Relaxed structures: Fm-3m HfC(100) on P63/mmc Zr(10-10)

3 cells of HfC(100) on 2 of Zr(10-10), with [011] along [1-210]; the film is strained by +4.6% and −1.2% in the plane and −0.5% along its normal. The learned potential PET-MAD placed the film on the substrate, for up to three pairs of terminations. DFT then relaxed up to 6 Å on each side of the interface, with the rest of the substrate held and the rest of the film rigid, and the same atoms of each slab alone.

The interface (15 C, 15 Hf and 20 Zr atoms), relaxed in r2SCAN+rVV10:
50
Lattice="3.2363 0 0 0 10.2802 0 0 0 38.4" pbc="T T F"
Zr 3.22 3.857 7.499
Zr 3.22 8.998 7.499
Zr 1.605 1.286 8.384
Zr 1.605 6.426 8.384
Zr 1.611 3.86 10.184
Zr 1.611 9 10.184
Zr 3.229 1.29 11.094
Zr 3.229 6.43 11.094
Zr 0 3.855 12.951
Zr 0 8.995 12.951
Zr 1.618 1.285 13.885
Zr 1.618 6.425 13.885
Zr 1.615 3.854 15.587
Zr 1.621 8.995 15.859
Zr 3.235 1.195 16.724
Zr 3.235 6.515 16.725
Zr 3.231 3.854 18.12
Zr 1.524 8.994 19.285
Zr 1.613 1.782 19.488
Zr 1.614 5.926 19.489
C 1.579 2.117 21.689
Hf 3.204 3.854 21.742
C 1.579 5.59 21.689
C 1.573 8.994 21.661
Hf 3.195 0.379 21.84
Hf 3.195 7.328 21.84
C 3.197 0.42 24.024
Hf 1.58 2.149 24.044
C 3.198 3.854 23.979
Hf 1.58 5.558 24.044
C 3.198 7.287 24.024
Hf 1.576 8.994 24.071
Hf 3.197 0.427 26.334
C 1.579 2.14 26.334
Hf 3.197 3.854 26.334
C 1.579 5.567 26.334
Hf 3.197 7.28 26.334
C 1.579 8.994 26.334
Hf 1.58 2.141 28.602
Hf 1.58 5.567 28.602
Hf 1.58 8.994 28.602
C 3.195 0.424 28.651
C 3.195 3.851 28.651
C 3.195 7.278 28.651
Hf 3.197 0.427 30.843
Hf 3.197 3.854 30.843
Hf 3.197 7.28 30.843
C 1.577 2.136 30.916
C 1.577 5.563 30.916
C 1.577 8.99 30.916

The strained slab of Fm-3m HfC(100) alone (15 C and 15 Hf atoms), relaxed in r2SCAN+rVV10:
30
Lattice="3.2363 0 0 0 10.2802 0 0 0 22.4" pbc="T T F"
C 1.581 2.138 6.613
C 1.581 5.564 6.613
C 1.581 8.991 6.613
Hf 3.2 0.426 6.681
Hf 3.2 3.853 6.681
Hf 3.2 7.28 6.681
C 3.2 0.426 8.889
Hf 1.582 2.139 8.909
C 3.2 3.852 8.889
Hf 1.582 5.566 8.909
C 3.2 7.279 8.889
Hf 1.582 8.993 8.909
Hf 3.2 0.426 11.2
C 1.582 2.139 11.2
Hf 3.2 3.853 11.2
C 1.582 5.566 11.2
Hf 3.2 7.279 11.2
C 1.582 8.993 11.2
C 3.197 0.423 13.517
Hf 1.583 2.14 13.468
C 3.197 3.85 13.517
Hf 1.583 5.566 13.468
C 3.197 7.277 13.517
Hf 1.583 8.993 13.468
Hf 3.199 0.426 15.71
Hf 3.199 3.853 15.71
Hf 3.199 7.279 15.71
C 1.58 2.135 15.783
C 1.58 5.562 15.783
C 1.58 8.989 15.783
